Relaxed structures from a DFT study of cyclo[CH2CH2CH2CHCH] adsorbed on Mo(110)

They can include metastable forms and reference structures, such as a clean host or a free molecule. Learned potentials proposed many of the starting structures, and made any amorphous part.

A slab (C5H8Mo64), relaxed in rev-vdW-DF2 with the first 32 atoms held:
77
Lattice="10.9074 0 0 -3.6358 10.2836 0 0 0 25" pbc="T T F"
Mo 0 0 6
Mo 2.727 0 6
Mo 5.454 0 6
Mo 8.181 0 6
Mo -0.909 2.571 6
Mo 1.818 2.571 6
Mo 4.545 2.571 6
Mo 7.272 2.571 6
Mo -1.818 5.142 6
Mo 0.909 5.142 6
Mo 3.636 5.142 6
Mo 6.363 5.142 6
Mo -2.727 7.713 6
Mo 0 7.713 6
Mo 2.727 7.713 6
Mo 5.454 7.713 6
Mo 0.909 1.285 8.226
Mo 3.636 1.285 8.226
Mo 6.363 1.285 8.226
Mo 9.089 1.285 8.226
Mo 0 3.856 8.226
Mo 2.727 3.856 8.226
Mo 5.454 3.856 8.226
Mo 8.181 3.856 8.226
Mo -0.909 6.427 8.226
Mo 1.818 6.427 8.226
Mo 4.545 6.427 8.226
Mo 7.272 6.427 8.226
Mo -1.818 8.998 8.226
Mo 0.909 8.998 8.226
Mo 3.636 8.998 8.226
Mo 6.363 8.998 8.226
Mo 5.457 0 10.447
Mo 1.793 2.552 10.443
Mo 5.473 7.734 10.444
Mo 8.178 0.012 10.454
Mo 4.539 2.577 10.456
Mo 7.257 2.59 10.469
Mo 9.992 2.577 10.459
Mo -1.814 5.142 10.458
Mo 0.91 5.14 10.471
Mo 3.642 5.138 10.466
Mo 6.348 5.153 10.489
Mo -2.716 7.707 10.466
Mo 0.013 7.702 10.466
Mo 2.741 7.698 10.478
Mo -3.636 10.283 10.47
Mo -0.904 10.277 10.465
Mo 3.654 1.223 12.577
Mo 0.889 1.288 12.591
Mo 6.338 1.296 12.594
Mo 9.09 1.288 12.601
Mo 2.688 3.781 12.572
Mo -0.006 3.871 12.604
Mo 8.194 3.864 12.592
Mo -0.873 6.424 12.614
Mo 7.322 6.434 12.577
Mo -1.819 9.001 12.603
Mo 0.934 8.99 12.615
Mo 6.38 9.009 12.584
Mo 3.626 9.06 12.588
Mo 5.42 3.856 12.721
Mo 1.834 6.477 12.666
Mo 4.562 6.535 12.706
C 3.82 4.335 14.435
C 3.398 5.787 14.475
H 5.33 6.989 14.509
H 3.002 3.616 14.731
H 6.051 3.934 14.68
H 2.386 5.982 14.906
C 4.518 6.521 15.207
C 5.072 4.134 15.274
H 4.166 7.395 15.771
H 5.011 3.247 15.921
C 5.257 5.457 16.039
H 6.316 5.709 16.206
H 4.767 5.37 17.022

A slab (C5H8Mo64), relaxed in rev-vdW-DF2 with the first 32 atoms held:
77
Lattice="10.9074 0 0 -3.6358 10.2836 0 0 0 25" pbc="T T F"
Mo 0 0 6
Mo 2.727 0 6
Mo 5.454 0 6
Mo 8.181 0 6
Mo -0.909 2.571 6
Mo 1.818 2.571 6
Mo 4.545 2.571 6
Mo 7.272 2.571 6
Mo -1.818 5.142 6
Mo 0.909 5.142 6
Mo 3.636 5.142 6
Mo 6.363 5.142 6
Mo -2.727 7.713 6
Mo 0 7.713 6
Mo 2.727 7.713 6
Mo 5.454 7.713 6
Mo 0.909 1.285 8.226
Mo 3.636 1.285 8.226
Mo 6.363 1.285 8.226
Mo 9.089 1.285 8.226
Mo 0 3.856 8.226
Mo 2.727 3.856 8.226
Mo 5.454 3.856 8.226
Mo 8.181 3.856 8.226
Mo -0.909 6.427 8.226
Mo 1.818 6.427 8.226
Mo 4.545 6.427 8.226
Mo 7.272 6.427 8.226
Mo -1.818 8.998 8.226
Mo 0.909 8.998 8.226
Mo 3.636 8.998 8.226
Mo 6.363 8.998 8.226
Mo 0.011 0.023 10.437
Mo 3.625 5.117 10.44
Mo 2.73 -0.001 10.47
Mo 1.818 2.57 10.466
Mo 4.546 2.569 10.464
Mo 7.273 2.574 10.461
Mo 9.993 2.568 10.462
Mo 0.906 5.142 10.461
Mo 6.36 5.142 10.477
Mo 9.08 5.147 10.466
Mo 0.006 7.713 10.452
Mo 2.736 7.713 10.465
Mo 5.461 7.712 10.46
Mo 8.176 7.721 10.475
Mo 1.825 10.282 10.463
Mo 4.546 10.279 10.471
Mo 0.893 1.276 12.598
Mo 3.636 1.292 12.601
Mo 6.368 1.289 12.598
Mo 9.091 1.28 12.597
Mo 0.005 3.848 12.595
Mo 2.731 3.838 12.596
Mo 5.464 3.858 12.608
Mo 8.179 3.862 12.614
Mo -0.897 6.435 12.613
Mo 1.789 6.434 12.593
Mo 4.515 6.408 12.586
Mo -1.79 9.007 12.583
Mo 0.947 8.983 12.599
Mo 7.361 6.413 12.683
Mo 6.347 8.938 12.653
Mo 3.652 9.005 12.656
C 4.999 7.919 14.384
H 4.542 6.857 14.521
C 6.507 7.824 14.521
H 6.842 6.73 14.639
H 3.647 9.454 15.305
H 9.492 0.168 15.386
C 4.486 8.779 15.564
H -3.033 9.125 15.689
C 6.912 8.599 15.789
C 5.731 9.555 16.022
H 4.116 8.11 16.362
H 7.006 7.896 16.638
H 5.652 9.891 17.065

A slab (C5H8Mo64), relaxed in rev-vdW-DF2 with the first 32 atoms held:
77
Lattice="10.9074 0 0 -3.6358 10.2836 0 0 0 25" pbc="T T F"
Mo 0 0 6
Mo 2.727 0 6
Mo 5.454 0 6
Mo 8.181 0 6
Mo -0.909 2.571 6
Mo 1.818 2.571 6
Mo 4.545 2.571 6
Mo 7.272 2.571 6
Mo -1.818 5.142 6
Mo 0.909 5.142 6
Mo 3.636 5.142 6
Mo 6.363 5.142 6
Mo -2.727 7.713 6
Mo 0 7.713 6
Mo 2.727 7.713 6
Mo 5.454 7.713 6
Mo 0.909 1.285 8.226
Mo 3.636 1.285 8.226
Mo 6.363 1.285 8.226
Mo 9.089 1.285 8.226
Mo 0 3.856 8.226
Mo 2.727 3.856 8.226
Mo 5.454 3.856 8.226
Mo 8.181 3.856 8.226
Mo -0.909 6.427 8.226
Mo 1.818 6.427 8.226
Mo 4.545 6.427 8.226
Mo 7.272 6.427 8.226
Mo -1.818 8.998 8.226
Mo 0.909 8.998 8.226
Mo 3.636 8.998 8.226
Mo 6.363 8.998 8.226
Mo 2.708 0.013 10.474
Mo 5.452 0.006 10.457
Mo 8.175 0.003 10.451
Mo -0.894 2.56 10.477
Mo 1.826 2.578 10.463
Mo 4.56 2.576 10.455
Mo 7.275 2.572 10.458
Mo -1.817 5.138 10.458
Mo 0.904 5.146 10.451
Mo 3.632 5.145 10.475
Mo 6.362 5.143 10.466
Mo -0.006 7.713 10.457
Mo 2.723 7.715 10.46
Mo 5.449 7.715 10.475
Mo 8.181 7.697 10.455
Mo 7.267 10.274 10.463
Mo 3.646 1.27 12.622
Mo 6.37 1.283 12.605
Mo 9.072 1.29 12.591
Mo -0.01 3.872 12.591
Mo 2.699 3.901 12.577
Mo 5.467 3.853 12.6
Mo 8.169 3.865 12.606
Mo -0.904 6.422 12.605
Mo 1.811 6.439 12.608
Mo 4.552 6.422 12.607
Mo 7.279 6.416 12.6
Mo -1.8 8.993 12.621
Mo 0.926 8.986 12.587
Mo 3.623 9.001 12.608
Mo 6.311 9.01 12.577
Mo 0.932 1.27 12.738
C 1.418 0.021 14.585
H 3.388 0.988 14.631
C 2.268 1.226 14.586
H -1.617 9.331 14.63
H -0.318 2.147 15.41
H 1.857 3.208 15.504
H 6.684 10.026 15.499
C 0.417 0.13 15.739
C 1.828 2.131 15.742
C 0.406 1.635 16.07
H 2.504 1.965 16.601
H -2.837 9.831 16.598
H 0.113 1.841 17.109

A slab (C5H8Mo64), relaxed in rev-vdW-DF2 with the first 32 atoms held:
77
Lattice="10.9074 0 0 -3.6358 10.2836 0 0 0 25" pbc="T T F"
Mo 0 0 6
Mo 2.727 0 6
Mo 5.454 0 6
Mo 8.181 0 6
Mo -0.909 2.571 6
Mo 1.818 2.571 6
Mo 4.545 2.571 6
Mo 7.272 2.571 6
Mo -1.818 5.142 6
Mo 0.909 5.142 6
Mo 3.636 5.142 6
Mo 6.363 5.142 6
Mo -2.727 7.713 6
Mo 0 7.713 6
Mo 2.727 7.713 6
Mo 5.454 7.713 6
Mo 0.909 1.285 8.226
Mo 3.636 1.285 8.226
Mo 6.363 1.285 8.226
Mo 9.089 1.285 8.226
Mo 0 3.856 8.226
Mo 2.727 3.856 8.226
Mo 5.454 3.856 8.226
Mo 8.181 3.856 8.226
Mo -0.909 6.427 8.226
Mo 1.818 6.427 8.226
Mo 4.545 6.427 8.226
Mo 7.272 6.427 8.226
Mo -1.818 8.998 8.226
Mo 0.909 8.998 8.226
Mo 3.636 8.998 8.226
Mo 6.363 8.998 8.226
Mo 1.798 2.552 10.44
Mo 5.473 7.73 10.437
Mo -0.001 0 10.466
Mo 5.453 0.005 10.452
Mo 8.179 0.003 10.469
Mo 4.542 2.58 10.464
Mo 7.268 2.577 10.463
Mo 9.996 2.572 10.464
Mo -1.815 5.144 10.461
Mo 0.911 5.139 10.477
Mo 3.633 5.148 10.459
Mo 6.359 5.142 10.47
Mo 0.009 7.705 10.467
Mo 2.736 7.71 10.476
Mo 8.181 7.706 10.462
Mo -0.907 10.281 10.461
Mo 0.89 1.283 12.596
Mo 3.652 1.26 12.593
Mo 6.337 1.316 12.598
Mo 9.096 1.287 12.601
Mo 2.72 3.822 12.586
Mo -0.001 3.867 12.608
Mo 8.183 3.862 12.597
Mo -0.902 6.428 12.614
Mo 7.267 6.426 12.596
Mo -1.827 9 12.595
Mo 0.913 9.011 12.613
Mo 3.635 9.027 12.583
Mo 6.359 8.98 12.598
Mo 5.456 3.872 12.655
Mo 4.494 6.391 12.652
Mo 1.777 6.506 12.685
C 3.986 4.778 14.382
H 3.134 3.995 14.521
C 3.398 6.169 14.525
H 2.256 6.124 14.647
H 5.888 4.006 15.288
H 6.101 6.419 15.382
C 4.974 4.574 15.554
H 4.182 7.885 15.694
C 4.003 6.804 15.793
C 5.296 6.003 16.017
H 4.471 3.998 16.352
H 3.314 6.656 16.644
H 5.644 6.034 17.06

A slab (C5H8Mo64), relaxed in rev-vdW-DF2 with the first 32 atoms held:
77
Lattice="10.9074 0 0 -3.6358 10.2836 0 0 0 25" pbc="T T F"
Mo 0 0 6
Mo 2.727 0 6
Mo 5.454 0 6
Mo 8.181 0 6
Mo -0.909 2.571 6
Mo 1.818 2.571 6
Mo 4.545 2.571 6
Mo 7.272 2.571 6
Mo -1.818 5.142 6
Mo 0.909 5.142 6
Mo 3.636 5.142 6
Mo 6.363 5.142 6
Mo -2.727 7.713 6
Mo 0 7.713 6
Mo 2.727 7.713 6
Mo 5.454 7.713 6
Mo 0.909 1.285 8.226
Mo 3.636 1.285 8.226
Mo 6.363 1.285 8.226
Mo 9.089 1.285 8.226
Mo 0 3.856 8.226
Mo 2.727 3.856 8.226
Mo 5.454 3.856 8.226
Mo 8.181 3.856 8.226
Mo -0.909 6.427 8.226
Mo 1.818 6.427 8.226
Mo 4.545 6.427 8.226
Mo 7.272 6.427 8.226
Mo -1.818 8.998 8.226
Mo 0.909 8.998 8.226
Mo 3.636 8.998 8.226
Mo 6.363 8.998 8.226
Mo 0.912 5.141 10.446
Mo 2.725 7.713 10.45
Mo 4.546 10.281 10.446
Mo -0.001 0.003 10.462
Mo 1.814 2.57 10.462
Mo 4.542 2.57 10.459
Mo 7.263 2.567 10.465
Mo 9.987 2.579 10.464
Mo 3.644 5.131 10.461
Mo 6.379 5.13 10.481
Mo -1.818 5.151 10.466
Mo -2.728 7.715 10.459
Mo 0.003 7.709 10.473
Mo 5.466 7.708 10.461
Mo -0.908 10.282 10.471
Mo 1.822 10.282 10.473
Mo 4.503 6.455 12.544
Mo 6.377 1.236 12.583
Mo 0.925 1.274 12.608
Mo 3.625 1.275 12.601
Mo 9.099 1.278 12.592
Mo 0.009 3.85 12.593
Mo 2.698 3.85 12.576
Mo -0.86 6.429 12.584
Mo 1.823 6.42 12.611
Mo -1.813 9.01 12.602
Mo 0.915 8.993 12.613
Mo 3.644 8.995 12.611
Mo 6.359 9.026 12.576
Mo 5.476 3.837 12.708
Mo 8.19 3.849 12.679
Mo 7.293 6.41 12.709
H 4.645 4.332 14.415
H 6.52 7.013 14.414
C 6.903 3.835 14.643
C 7.765 5.068 14.646
H 7.321 2.93 15.1
H 8.757 4.985 15.107
C 5.536 4.214 15.183
C 6.938 6.22 15.184
H 5.127 3.438 15.845
H 4.8 6.219 15.773
H 7.522 6.872 15.848
C 5.702 5.589 15.851
H 5.917 5.438 16.921
